Relaxed point defects in ZnBeSe2 (Pmc21)

Each is one defect in a periodic cell, named by the atoms that it adds and removes. Nearby atoms may have rearranged, and its site needn't be the most stable one. Unless it was free, the lattice is the bulk crystal's, which may come from another functional.

One Se vacancy (Be32Se63Zn32, charge +2), relaxed in r2SCAN:
127
Lattice="-7.6086 0 6.2791 7.6086 0 6.2791 0 26.6157 0" pbc="T T T"
Zn -0.001 7.884 0.007
Zn 0 14.473 0.026
Se -1.89 4.801 2.231
Se 1.89 4.797 2.237
Se -1.902 10.965 2.238
Se 1.903 10.964 2.241
Se -1.899 17.578 2.234
Se 1.899 17.578 2.234
Se -0.001 21.06 2.262
Se -1.98 24.07 2.387
Se 1.979 24.071 2.389
Se -0.004 7.852 2.459
Se -0.001 14.5 2.46
Be -1.905 8.941 3.128
Be 1.901 8.937 3.127
Be -1.903 15.532 3.131
Be 1.902 15.533 3.13
Zn -3.81 18.733 3.15
Be -1.932 21.933 3.108
Be 1.931 21.933 3.108
Be 0 5.757 3.152
Zn -3.806 12.166 3.164
Zn 0 12.168 3.164
Zn 3.806 12.166 3.165
Zn 3.81 18.733 3.15
Zn 0 18.752 3.151
Zn -3.822 25.371 3.21
Zn 3.82 25.374 3.21
Zn -2.292 2.735 3.273
Zn 2.285 2.734 3.273
Zn -0.001 24.822 3.32
Se -3.805 5.562 5.398
Se 0 5.562 5.415
Se 3.798 5.562 5.398
Se -5.707 9.045 5.373
Se -1.905 9.047 5.374
Se 1.902 9.048 5.372
Se 5.704 9.045 5.375
Se -5.707 15.66 5.375
Se -1.902 15.66 5.375
Se 1.901 15.659 5.374
Se 5.707 15.66 5.375
Se -5.708 21.867 5.39
Se -1.903 21.88 5.394
Se 1.901 21.881 5.394
Se 5.707 21.868 5.391
Se -5.666 2.5 5.573
Se -1.89 2.492 5.584
Se 1.885 2.491 5.582
Se 5.659 2.5 5.575
Se -3.806 12.125 5.6
Se 0 12.128 5.597
Se 3.803 12.125 5.6
Se -3.804 18.773 5.599
Se 0 18.775 5.6
Se 3.803 18.774 5.6
Se -3.791 25.484 5.589
Se 0 25.485 5.564
Se 3.789 25.485 5.588
Be -5.714 4.653 6.225
Be 5.71 4.655 6.219
Zn -5.676 24.115 6.24
Zn 5.673 24.116 6.239
Zn -3.79 1.172 6.303
Zn -0.003 1.174 6.275
Zn 3.784 1.171 6.302
Be -1.901 4.649 6.263
Be 1.897 4.646 6.267
Zn -3.805 7.886 6.286
Zn -0.001 7.887 6.29
Zn 3.801 7.886 6.286
Be -5.708 11.1 6.275
Be -1.902 11.102 6.273
Be 1.9 11.101 6.274
Be 5.707 11.101 6.273
Zn -3.805 14.472 6.304
Zn 0 14.472 6.305
Zn 3.804 14.472 6.304
Be -5.707 17.696 6.266
Be -1.901 17.696 6.266
Be 1.901 17.695 6.266
Be 5.706 17.696 6.266
Be -3.802 20.891 6.251
Be -0.001 20.895 6.251
Be 3.801 20.892 6.251
Zn -1.907 24.125 6.306
Zn 1.906 24.126 6.305
Se -1.914 4.727 8.54
Se 1.906 4.733 8.544
Se -1.902 10.961 8.518
Se 1.9 10.963 8.52
Se -1.895 17.576 8.513
Se 1.894 17.577 8.512
Se -3.786 21.035 8.535
Se 3.785 21.034 8.535
Se 0 21.066 8.533
Se -3.871 1.092 8.707
Se -0.001 1.101 8.699
Se 3.865 1.088 8.706
Se 0.001 7.834 8.738
Se -3.799 7.863 8.736
Se 3.798 7.859 8.736
Se -3.802 14.499 8.738
Se 0 14.495 8.739
Se 3.802 14.498 8.738
Se -1.899 24.122 8.723
Se 1.896 24.122 8.722
Zn -1.92 2.443 9.385
Zn 1.917 2.445 9.383
Be -0.006 5.717 9.39
Be -3.786 5.762 9.392
Be 3.785 5.758 9.392
Be -1.893 8.934 9.406
Be 1.895 8.934 9.404
Zn -0.002 12.165 9.444
Be -1.899 15.533 9.41
Be 1.899 15.533 9.41
Zn 0 18.764 9.43
Be -1.899 21.971 9.391
Be 1.898 21.971 9.39
Zn -0.001 25.368 9.476
Se 0 5.564 11.676
Se 0 12.128 11.879
Se 0 18.776 11.881
Se -0.002 25.467 11.918
Zn -0.003 1.198 12.023
Be 0 20.895 12.535

One Se vacancy (Be32Se63Zn32, charge -2), relaxed in r2SCAN:
127
Lattice="-7.6086 0 6.2791 7.6086 0 6.2791 0 26.6157 0" pbc="T T T"
Zn 0 7.754 0.028
Zn -0.002 14.46 0.002
Zn -0.021 0.973 1.019
Se -1.909 10.944 2.245
Se 1.906 10.944 2.244
Se -1.903 17.596 2.216
Se 1.902 17.596 2.216
Se -0.002 21.093 2.206
Se -1.908 4.775 2.282
Se 1.913 4.781 2.282
Se -0.002 14.494 2.447
Se -1.906 24.13 2.394
Se 1.897 24.132 2.392
Se 0 7.859 2.486
Zn -0.005 25.78 2.651
Zn -1.208 2.432 3.12
Zn 1.233 2.435 3.115
Be 0.001 5.682 3.104
Be -1.918 8.873 3.141
Be 1.917 8.873 3.141
Be -1.905 15.558 3.106
Be 1.902 15.559 3.107
Zn 0 18.849 3.1
Be -1.904 22.065 3.074
Be 1.898 22.068 3.075
Zn -3.769 25.503 3.126
Zn 3.761 25.5 3.13
Zn -3.814 12.139 3.156
Zn -0.002 12.139 3.156
Zn 3.81 12.139 3.156
Se -5.701 21.901 5.335
Se 5.697 21.9 5.334
Se -0.003 25.603 5.279
Se -3.808 5.478 5.436
Se 0.002 5.497 5.429
Se 3.81 5.478 5.436
Se -5.708 9.004 5.399
Se -1.905 8.999 5.398
Se 1.905 8.998 5.398
Se 5.709 9.004 5.398
Se -5.709 15.668 5.36
Se -1.902 15.668 5.359
Se 1.899 15.667 5.36
Se 5.706 15.669 5.36
Se -1.899 21.933 5.358
Se 1.895 21.934 5.359
Se -3.836 25.523 5.548
Se -1.91 2.434 5.572
Se 1.911 2.436 5.574
Se -3.804 12.111 5.599
Se -0.001 12.105 5.6
Se 3.802 12.111 5.599
Se -3.801 18.799 5.567
Se -0.002 18.804 5.566
Se 3.797 18.799 5.567
Se 3.833 25.524 5.55
Se -5.863 2.368 5.753
Se 5.855 2.368 5.754
Be -5.705 17.737 6.239
Be -1.901 17.737 6.239
Be 1.898 17.737 6.239
Be 5.702 17.737 6.239
Be -3.801 20.979 6.196
Be -0.002 20.985 6.199
Be 3.797 20.978 6.196
Zn -1.848 24.319 6.16
Zn 1.843 24.32 6.159
Be -5.714 4.506 6.314
Be -1.894 4.501 6.298
Be 1.897 4.501 6.301
Be 5.718 4.508 6.315
Zn -3.81 7.74 6.3
Zn 3.811 7.74 6.3
Zn 0 7.75 6.302
Be -5.705 11.039 6.27
Be -1.904 11.035 6.27
Be 1.902 11.034 6.269
Be 5.703 11.039 6.271
Zn -3.805 14.462 6.28
Zn -0.002 14.457 6.278
Zn 3.802 14.462 6.28
Zn -5.734 24.208 6.256
Zn 5.731 24.206 6.257
Zn -3.837 1.238 6.395
Zn 0 1.186 6.358
Zn 3.83 1.237 6.402
Se -1.898 10.936 8.522
Se 1.895 10.936 8.522
Se -1.901 17.6 8.496
Se 1.898 17.599 8.495
Se -3.806 21.097 8.49
Se -0.003 21.121 8.492
Se 3.8 21.095 8.49
Se -1.905 4.635 8.602
Se 1.908 4.637 8.604
Se -1.926 24.192 8.606
Se 1.921 24.191 8.606
Se -3.803 14.493 8.726
Se -0.002 14.493 8.725
Se 3.799 14.493 8.726
Se 0.001 1.094 8.75
Se -4.039 1.225 8.806
Se 4.041 1.227 8.81
Se -3.783 7.811 8.761
Se 0.001 7.784 8.762
Se 3.783 7.81 8.761
Be -1.916 22.101 9.329
Be 1.911 22.1 9.33
Be -3.799 5.627 9.418
Be 0.001 5.593 9.419
Be 3.804 5.625 9.417
Be -1.893 8.863 9.42
Be 1.893 8.863 9.42
Zn -0.002 12.14 9.436
Be -1.901 15.561 9.386
Be 1.898 15.561 9.386
Zn -3.805 18.849 9.381
Zn 3.803 18.847 9.382
Zn -0.001 18.86 9.379
Zn -0.002 25.376 9.451
Zn -1.964 2.295 9.585
Zn 1.967 2.297 9.59
Se 0.002 5.505 11.704
Se -0.002 18.795 11.843
Se -0.002 25.475 11.8
Se -0.001 12.108 11.879
Be -0.002 20.972 12.466

One Se vacancy (Be32Se63Zn32, charge +1, atomic moments summing to 0.4 μB), relaxed in r2SCAN:
127
Lattice="-7.6086 0 6.2791 7.6086 0 6.2791 0 26.6157 0" pbc="T T T"
Zn -0.001 14.47 0.024
Se -1.878 4.744 2.239
Se 1.873 4.745 2.239
Se -1.909 10.951 2.236
Se 1.905 10.953 2.235
Se -1.905 17.59 2.24
Se 1.904 17.59 2.24
Se -0.001 21.075 2.269
Se -1.971 24.104 2.398
Se 1.97 24.104 2.398
Se 0.001 7.855 2.452
Se -0.001 14.493 2.463
Zn -1.675 2.47 3.072
Zn 1.673 2.471 3.071
Be -0.002 5.734 3.097
Be -1.906 8.911 3.125
Be 1.907 8.913 3.125
Be -1.902 15.541 3.131
Be 1.901 15.541 3.131
Be -1.924 21.979 3.117
Be 1.922 21.979 3.117
Zn -3.811 12.149 3.162
Zn -0.002 12.145 3.161
Zn 3.808 12.149 3.162
Zn -3.81 18.773 3.153
Zn -0.001 18.777 3.154
Zn 3.809 18.773 3.153
Zn -3.816 25.457 3.179
Zn 3.814 25.457 3.179
Zn -0.001 24.948 3.309
Se -3.801 5.532 5.384
Se -0.001 5.541 5.385
Se 3.798 5.532 5.385
Se -5.704 9.024 5.374
Se -1.904 9.027 5.375
Se 1.902 9.027 5.376
Se 5.703 9.025 5.374
Se -5.707 15.67 5.378
Se -1.904 15.67 5.378
Se 1.902 15.67 5.378
Se 5.705 15.67 5.378
Se -5.71 21.895 5.396
Se -1.902 21.905 5.403
Se 1.901 21.905 5.403
Se 5.708 21.896 5.396
Se -1.882 2.466 5.505
Se 1.879 2.467 5.505
Se -5.685 2.492 5.592
Se 5.683 2.491 5.592
Se -3.805 12.123 5.601
Se -0.001 12.122 5.601
Se 3.804 12.122 5.601
Se -3.806 18.792 5.605
Se -0.001 18.795 5.606
Se 3.804 18.792 5.605
Se -3.794 25.492 5.576
Se -0.001 25.529 5.575
Se 3.792 25.492 5.577
Be -5.711 4.634 6.243
Be -1.896 4.594 6.227
Be 1.893 4.594 6.227
Be 5.708 4.633 6.243
Zn -5.697 24.168 6.248
Zn 5.695 24.168 6.249
Zn -3.773 1.187 6.3
Zn -0.001 1.245 6.335
Zn 3.77 1.188 6.3
Zn -3.802 7.827 6.28
Zn -0.001 7.832 6.283
Zn 3.801 7.828 6.28
Be -5.707 11.076 6.266
Be -1.903 11.076 6.268
Be 1.901 11.076 6.268
Be 5.705 11.076 6.267
Zn -3.806 14.47 6.303
Zn -0.001 14.47 6.302
Zn 3.803 14.47 6.303
Be -5.709 17.714 6.268
Be -1.902 17.713 6.268
Be 1.9 17.713 6.269
Be 5.707 17.714 6.268
Be -3.803 20.925 6.254
Be -0.001 20.927 6.256
Be 3.802 20.925 6.254
Zn -1.898 24.176 6.305
Zn 1.896 24.177 6.305
Se -1.91 4.697 8.521
Se 1.909 4.695 8.521
Se -1.902 10.941 8.515
Se 1.901 10.94 8.514
Se -1.899 17.586 8.518
Se 1.898 17.586 8.519
Se -3.792 21.065 8.543
Se -0.001 21.087 8.543
Se 3.79 21.065 8.543
Se -0.001 1.136 8.732
Se -3.952 1.155 8.708
Se 3.951 1.155 8.707
Se -3.806 7.818 8.734
Se -0.003 7.813 8.734
Se 3.804 7.821 8.734
Se -3.804 14.496 8.742
Se -0.001 14.491 8.742
Se 3.803 14.497 8.742
Se -1.892 24.164 8.731
Se 1.89 24.164 8.731
Zn -1.963 2.429 9.415
Zn 1.962 2.427 9.416
Be -3.801 5.682 9.38
Be 0 5.674 9.37
Be 3.798 5.685 9.38
Be -1.903 8.897 9.403
Be 1.898 8.896 9.403
Zn -0.001 12.142 9.442
Be -1.901 15.539 9.411
Be 1.899 15.538 9.41
Zn -0.001 18.787 9.427
Be -1.901 22.021 9.394
Be 1.899 22.021 9.394
Zn -0.001 25.443 9.511
Se -0.001 5.536 11.656
Se -0.001 12.122 11.88
Se -0.001 18.795 11.882
Se -0.001 25.543 11.959
Zn 0 1.265 12.508
Be -0.001 20.926 12.535
Zn -0.001 7.832 12.554

One Se vacancy (Be32Se63Zn32, charge -1, atomic moments summing to 0.6 μB), relaxed in r2SCAN:
127
Lattice="-7.6086 0 6.2791 7.6086 0 6.2791 0 26.6157 0" pbc="T T T"
Zn 0 7.762 0.028
Zn 0 1.063 0.914
Se -1.908 10.93 2.249
Se 1.906 10.93 2.249
Se -1.901 17.604 2.212
Se 1.9 17.604 2.213
Se -0.002 21.115 2.217
Se -1.884 4.713 2.294
Se 1.885 4.717 2.293
Se -0.002 14.496 2.439
Se -1.897 24.178 2.395
Se 1.893 24.178 2.395
Se 0 7.825 2.486
Zn -0.002 25.764 2.757
Zn -1.322 2.345 3.045
Zn 1.327 2.353 3.048
Be -3.804 5.601 3.148
Be 3.805 5.602 3.149
Be 0 5.672 3.121
Be -1.911 8.864 3.144
Be 1.91 8.864 3.144
Be -1.906 15.557 3.105
Be 1.902 15.558 3.105
Zn 0 18.847 3.103
Be -1.892 22.083 3.084
Be 1.887 22.083 3.085
Zn -3.812 12.14 3.156
Zn -0.001 12.139 3.157
Zn 3.809 12.14 3.156
Se -5.707 21.922 5.344
Se 5.703 21.922 5.344
Se -0.001 25.603 5.317
Se -3.809 5.467 5.443
Se 0.001 5.505 5.434
Se 3.81 5.467 5.443
Se -5.706 8.991 5.398
Se -1.906 8.99 5.399
Se 1.906 8.989 5.399
Se 5.706 8.991 5.398
Se -5.707 15.676 5.358
Se -1.902 15.677 5.358
Se 1.899 15.677 5.358
Se 5.704 15.677 5.358
Se -1.898 21.948 5.366
Se 1.893 21.947 5.367
Se -1.881 2.422 5.515
Se 1.881 2.422 5.517
Se -3.82 25.518 5.54
Se 3.816 25.518 5.541
Se -3.805 12.104 5.6
Se -0.001 12.096 5.601
Se 3.804 12.103 5.6
Se -3.803 18.82 5.562
Se -0.002 18.816 5.566
Se 3.798 18.82 5.562
Se -5.838 2.368 5.746
Se 5.838 2.368 5.747
Be -5.705 17.743 6.235
Be -1.904 17.744 6.235
Be 1.9 17.744 6.235
Be 5.701 17.744 6.235
Be -3.803 20.986 6.205
Be -0.002 20.982 6.205
Be 3.8 20.985 6.205
Zn -1.849 24.297 6.189
Zn 1.847 24.296 6.189
Be -5.722 4.514 6.311
Be -1.888 4.503 6.271
Be 1.889 4.503 6.273
Be 5.722 4.514 6.312
Zn -3.809 7.75 6.306
Zn 0 7.767 6.312
Zn 3.809 7.75 6.306
Be -5.705 11.036 6.274
Be -1.906 11.034 6.275
Be 1.905 11.034 6.275
Be 5.703 11.036 6.274
Zn -3.805 14.461 6.272
Zn -0.001 14.457 6.271
Zn 3.801 14.461 6.272
Zn -5.717 24.206 6.257
Zn 5.713 24.206 6.256
Zn -3.806 1.224 6.353
Zn -0.001 1.18 6.378
Zn 3.806 1.224 6.354
Se -1.901 10.918 8.528
Se 1.9 10.918 8.528
Se -1.902 17.61 8.492
Se 1.901 17.61 8.492
Se -3.809 21.127 8.499
Se -0.002 21.123 8.496
Se 3.803 21.126 8.499
Se -1.907 4.626 8.584
Se 1.908 4.626 8.585
Se -1.895 24.21 8.642
Se 1.889 24.21 8.642
Se -3.802 14.494 8.719
Se -0.002 14.493 8.718
Se 3.798 14.494 8.719
Se -0.001 1.119 8.765
Se -3.999 1.216 8.773
Se 3.997 1.215 8.774
Se -3.8 7.775 8.766
Se 0 7.766 8.767
Se 3.8 7.774 8.766
Be -1.907 22.099 9.338
Be 1.902 22.099 9.338
Be 0 5.593 9.419
Be -1.9 8.848 9.422
Be 1.9 8.848 9.423
Zn -0.001 12.137 9.437
Be -1.902 15.562 9.384
Be 1.899 15.562 9.384
Zn -3.807 18.853 9.377
Zn 0 18.852 9.382
Zn 3.806 18.852 9.377
Zn -3.822 25.493 9.4
Zn 3.816 25.492 9.398
Zn -0.003 25.436 9.519
Zn -1.956 2.338 9.58
Zn 1.955 2.337 9.579
Se 0 5.497 11.707
Se -0.002 18.81 11.845
Se -0.001 12.099 11.88
Se -0.002 25.549 11.907
Be -0.002 20.973 12.477
Zn -0.002 14.459 12.55

One Se vacancy (Be32Se63Zn32, charge -3, atomic moments summing to 0.5 μB), loosely relaxed in r2SCAN:
127
Lattice="-7.6086 0 6.2791 7.6086 0 6.2791 0 26.6157 0" pbc="T T T"
Zn 0.001 7.75 0.033
Zn 0.021 1.07 1.166
Se -1.907 10.943 2.245
Se 1.908 10.941 2.245
Se -1.901 17.598 2.208
Se 1.9 17.596 2.208
Se -0.003 21.091 2.198
Se -1.915 4.784 2.285
Se 1.913 4.793 2.283
Se -0.002 14.493 2.444
Se -1.902 24.115 2.402
Se 1.894 24.119 2.403
Se -0.001 7.856 2.492
Zn -0.009 25.817 2.672
Zn -1.25 2.366 3.073
Zn 1.248 2.383 3.052
Be -0.002 5.669 3.105
Be -1.915 8.872 3.146
Be 1.915 8.869 3.146
Be -1.908 15.563 3.095
Be 1.904 15.562 3.095
Zn 0 18.854 3.098
Be -1.908 22.061 3.069
Be 1.902 22.065 3.07
Zn -3.762 25.498 3.125
Zn 3.76 25.496 3.125
Zn -3.812 12.136 3.154
Zn 0.001 12.135 3.155
Zn 3.812 12.137 3.153
Se -5.708 15.676 5.348
Se -1.903 15.674 5.347
Se 1.9 15.674 5.347
Se 5.706 15.675 5.347
Se -5.702 21.914 5.338
Se 5.697 21.914 5.336
Se -0.004 25.595 5.3
Se -3.809 5.472 5.428
Se -0.002 5.498 5.424
Se 3.808 5.472 5.429
Se -5.703 9 5.405
Se -1.909 8.994 5.403
Se 1.909 8.994 5.403
Se 5.703 9 5.405
Se -1.902 21.931 5.357
Se 1.897 21.933 5.358
Se 1.906 2.435 5.544
Se -1.913 2.434 5.558
Se -3.802 12.106 5.602
Se 0 12.099 5.601
Se 3.803 12.107 5.602
Se -3.801 18.8 5.562
Se -0.002 18.804 5.565
Se 3.797 18.801 5.562
Se -3.835 25.521 5.553
Se 3.827 25.518 5.552
Se -5.858 2.377 5.764
Se 5.864 2.372 5.775
Be -5.705 17.74 6.231
Be -1.902 17.735 6.231
Be 1.898 17.736 6.232
Be 5.701 17.74 6.231
Be -3.805 20.984 6.19
Be -0.002 20.99 6.192
Be 3.799 20.984 6.19
Zn -1.852 24.326 6.174
Zn 1.842 24.327 6.176
Be -5.714 4.506 6.316
Be -1.896 4.493 6.294
Be 1.892 4.493 6.29
Be 5.714 4.504 6.319
Zn -3.807 7.718 6.311
Zn 0 7.743 6.306
Zn 3.807 7.718 6.311
Be -5.702 11.029 6.273
Be -1.9 11.022 6.271
Be 1.901 11.024 6.271
Be 5.703 11.031 6.272
Zn -3.806 14.462 6.267
Zn -0.001 14.457 6.267
Zn 3.803 14.463 6.267
Zn -5.748 24.24 6.271
Zn 5.742 24.239 6.269
Zn -3.834 1.243 6.414
Zn -0.001 1.197 6.358
Zn 3.83 1.243 6.4
Se -1.896 10.932 8.521
Se 1.896 10.933 8.522
Se -1.903 17.601 8.488
Se 1.9 17.599 8.489
Se -3.801 21.094 8.483
Se -0.002 21.113 8.485
Se 3.795 21.093 8.484
Se -1.905 4.641 8.594
Se 1.903 4.647 8.59
Se -1.92 24.181 8.616
Se 1.917 24.182 8.617
Se 0.005 1.095 8.745
Se -3.802 14.493 8.721
Se -0.002 14.49 8.723
Se 3.798 14.492 8.721
Se -3.996 1.218 8.818
Se 4.002 1.217 8.805
Se -3.782 7.819 8.772
Se 0 7.791 8.768
Se 3.784 7.82 8.771
Be -1.913 22.1 9.329
Be 1.908 22.1 9.331
Be -3.799 5.622 9.413
Be -0.001 5.59 9.413
Be 3.799 5.622 9.41
Be -1.892 8.863 9.428
Be 1.893 8.863 9.428
Zn -0.001 12.135 9.435
Be -1.9 15.565 9.374
Be 1.896 15.564 9.375
Zn -3.807 18.852 9.376
Zn -0.001 18.857 9.377
Zn 3.804 18.851 9.376
Zn -0.002 25.387 9.472
Zn -1.949 2.282 9.605
Zn 1.962 2.292 9.598
Se 0 5.509 11.703
Se -0.003 18.797 11.842
Se -0.003 25.513 11.82
Se 0.001 12.105 11.882
Be -0.003 20.98 12.458
Zn -0.001 14.461 12.55

One Zn vacancy (Be32Se64Zn31, charge -2), relaxed in r2SCAN:
127
Lattice="-7.6086 0 6.2791 7.6086 0 6.2791 0 26.6157 0" pbc="T T T"
Zn 0 14.462 0.014
Se 0 1.123 2.205
Se -1.903 10.939 2.236
Se 1.903 10.938 2.236
Se -1.902 17.597 2.245
Se 1.903 17.597 2.245
Se -1.905 4.688 2.263
Se 1.905 4.687 2.262
Se 0.001 21.096 2.26
Se -1.891 24.15 2.42
Se 1.891 24.15 2.419
Se -0.001 7.809 2.456
Se 0 14.493 2.46
Zn -1.816 2.318 3.123
Zn 1.816 2.318 3.124
Be 0 5.621 3.09
Be -1.901 8.863 3.124
Be 1.9 8.862 3.124
Be -1.902 15.558 3.124
Be 1.902 15.558 3.124
Zn -3.804 18.842 3.142
Zn 0 18.843 3.141
Zn 3.804 18.842 3.142
Be -1.899 22.08 3.121
Be 1.9 22.08 3.122
Zn 0 25.559 3.128
Zn -3.804 12.136 3.157
Zn 0 12.136 3.155
Zn 3.803 12.137 3.157
Zn -3.796 25.44 3.175
Zn 3.795 25.44 3.175
Se -3.797 5.51 5.396
Se 0 5.511 5.396
Se 3.798 5.511 5.397
Se -5.703 9.015 5.381
Se -1.902 9.011 5.381
Se 1.901 9.012 5.381
Se 5.703 9.014 5.381
Se -5.706 15.67 5.377
Se -1.901 15.672 5.377
Se 1.901 15.672 5.377
Se 5.705 15.67 5.378
Se -5.704 21.907 5.402
Se -1.904 21.923 5.406
Se 1.904 21.921 5.407
Se 5.704 21.907 5.4
Se -5.862 2.441 5.627
Se 5.863 2.44 5.626
Se -1.915 2.456 5.553
Se 1.914 2.456 5.553
Se -3.803 12.116 5.6
Se 0 12.116 5.599
Se 3.803 12.116 5.6
Se -3.801 18.797 5.603
Se 0 18.803 5.602
Se 3.801 18.797 5.603
Se -3.822 25.516 5.579
Se 0 25.501 5.55
Se 3.822 25.516 5.579
Be -5.698 4.499 6.232
Be 5.697 4.497 6.234
Be -3.806 20.973 6.244
Be 0 20.978 6.246
Be 3.807 20.973 6.244
Zn -0.001 1.209 6.334
Zn -3.914 1.287 6.292
Zn 3.914 1.287 6.292
Be -1.903 4.541 6.258
Be 1.903 4.542 6.256
Zn -3.804 7.752 6.278
Zn -0.001 7.759 6.28
Zn 3.803 7.753 6.278
Be -5.706 11.043 6.262
Be -1.901 11.041 6.263
Be 1.901 11.042 6.262
Be 5.705 11.042 6.262
Zn -3.803 14.462 6.293
Zn 0 14.462 6.294
Zn 3.803 14.462 6.293
Be -5.705 17.733 6.267
Be -1.9 17.735 6.267
Be 1.901 17.735 6.267
Be 5.705 17.733 6.267
Zn -5.788 24.259 6.251
Zn -1.915 24.258 6.296
Zn 1.916 24.258 6.295
Zn 5.788 24.258 6.251
Se -1.904 4.692 8.54
Se 1.903 4.691 8.538
Se -1.905 10.94 8.516
Se 1.904 10.94 8.515
Se -1.903 17.597 8.524
Se 1.903 17.597 8.524
Se -3.807 21.097 8.54
Se 0.001 21.091 8.539
Se 3.806 21.096 8.54
Se -3.787 1.129 8.707
Se 0 1.115 8.708
Se 3.787 1.129 8.707
Se -3.806 7.809 8.738
Se 0 7.813 8.738
Se 3.805 7.809 8.739
Se -3.805 14.494 8.738
Se 0 14.493 8.739
Se 3.805 14.493 8.738
Se -1.892 24.148 8.712
Se 1.892 24.148 8.711
Be -3.815 5.622 9.385
Be 0 5.632 9.388
Be 3.813 5.622 9.385
Be -1.904 8.865 9.405
Be 1.904 8.865 9.406
Zn 0 12.135 9.435
Be -1.903 15.557 9.404
Be 1.903 15.557 9.403
Zn 0 18.837 9.422
Be -1.904 22.065 9.4
Be 1.905 22.065 9.401
Zn -1.901 2.391 9.546
Zn 1.9 2.392 9.546
Zn 0 25.44 9.563
Se -0.002 5.528 11.669
Se -0.001 12.116 11.878
Se 0 18.794 11.882
Se 0 25.609 11.911
Zn 0 7.758 12.549
Be 0 20.97 12.518

One Zn vacancy (Be32Se64Zn31, charge -1, atomic moments summing to 0.7 μB), relaxed in r2SCAN:
127
Lattice="-7.6086 0 6.2791 7.6086 0 6.2791 0 26.6157 0" pbc="T T T"
Zn 0 7.789 0
Zn 0 14.463 0.015
Se 0 1.13 2.244
Se -1.902 10.935 2.238
Se 1.901 10.936 2.238
Se -1.903 17.6 2.24
Se 1.903 17.6 2.24
Se -1.902 4.697 2.262
Se 1.901 4.699 2.264
Se -0.001 21.096 2.265
Se -1.902 24.153 2.416
Se 1.902 24.153 2.417
Se 0 7.804 2.459
Se 0 14.494 2.458
Zn -1.844 2.37 3.116
Zn 1.844 2.37 3.115
Be -0.001 5.639 3.105
Be -1.902 8.868 3.124
Be 1.902 8.868 3.123
Be -1.902 15.556 3.124
Be 1.902 15.556 3.125
Zn -3.804 18.827 3.145
Zn 0 18.827 3.143
Zn 3.804 18.827 3.145
Be -1.9 22.067 3.121
Be 1.901 22.066 3.119
Zn 0 25.509 3.112
Zn -3.804 12.14 3.157
Zn 0 12.141 3.157
Zn 3.804 12.14 3.157
Zn -3.803 25.43 3.172
Zn 3.803 25.43 3.172
Se -3.808 5.505 5.396
Se 0 5.503 5.407
Se 3.806 5.505 5.396
Se -5.7 9.009 5.378
Se -1.905 9.001 5.379
Se 1.905 9.001 5.378
Se 5.7 9.009 5.378
Se -5.706 15.67 5.377
Se -1.9 15.672 5.377
Se 1.901 15.672 5.377
Se 5.705 15.67 5.377
Se -5.708 21.916 5.398
Se -1.902 21.931 5.408
Se 1.902 21.932 5.406
Se 5.708 21.915 5.401
Se -1.931 2.443 5.547
Se 1.931 2.443 5.545
Se 0 25.517 5.535
Se -5.869 2.444 5.625
Se 5.868 2.444 5.626
Se -3.803 12.113 5.599
Se 0 12.108 5.599
Se 3.802 12.113 5.599
Se -3.802 18.809 5.605
Se 0 18.811 5.602
Se 3.802 18.808 5.605
Se -3.826 25.506 5.576
Se 3.825 25.506 5.576
Be -5.714 4.528 6.24
Be -1.909 4.543 6.248
Be 1.908 4.542 6.249
Be 5.714 4.528 6.239
Be -3.807 20.973 6.248
Be 3.806 20.973 6.248
Zn -5.797 24.24 6.249
Zn 5.797 24.24 6.248
Zn -3.918 1.24 6.297
Zn 0 1.207 6.321
Zn 3.917 1.24 6.297
Zn -3.806 7.766 6.286
Zn 0 7.775 6.281
Zn 3.806 7.766 6.286
Be -5.704 11.047 6.264
Be -1.903 11.044 6.264
Be 1.903 11.043 6.264
Be 5.704 11.048 6.264
Zn -3.802 14.464 6.294
Zn 0 14.462 6.293
Zn 3.802 14.464 6.294
Be -5.705 17.732 6.264
Be -1.901 17.734 6.264
Be 1.901 17.735 6.264
Be 5.705 17.731 6.264
Be 0.001 20.973 6.252
Zn -1.907 24.245 6.287
Zn 1.907 24.245 6.288
Se -1.898 4.68 8.539
Se 1.898 4.681 8.541
Se -1.902 10.936 8.517
Se 1.902 10.937 8.517
Se -1.904 17.599 8.519
Se 1.904 17.599 8.519
Se -3.806 21.096 8.542
Se -0.001 21.09 8.544
Se 3.807 21.095 8.542
Se -3.785 1.132 8.717
Se 0 1.105 8.705
Se 3.786 1.132 8.717
Se -3.803 7.799 8.744
Se 0 7.804 8.735
Se 3.803 7.8 8.744
Se -3.805 14.493 8.737
Se 0 14.494 8.737
Se 3.805 14.493 8.737
Se -1.883 24.157 8.71
Se 1.883 24.157 8.711
Be -3.805 5.631 9.384
Be -0.001 5.644 9.389
Be 3.806 5.632 9.384
Be -1.902 8.871 9.403
Be 1.901 8.871 9.403
Zn 0 12.141 9.437
Be -1.903 15.555 9.403
Be 1.903 15.555 9.403
Zn 0 18.82 9.423
Be -1.903 22.056 9.397
Be 1.904 22.055 9.395
Zn -1.885 2.403 9.524
Zn 1.885 2.403 9.523
Zn 0 25.427 9.576
Se 0.001 5.541 11.675
Se 0 12.111 11.879
Se 0 18.8 11.882
Se 0 25.634 11.931
Be 0.001 20.962 12.523
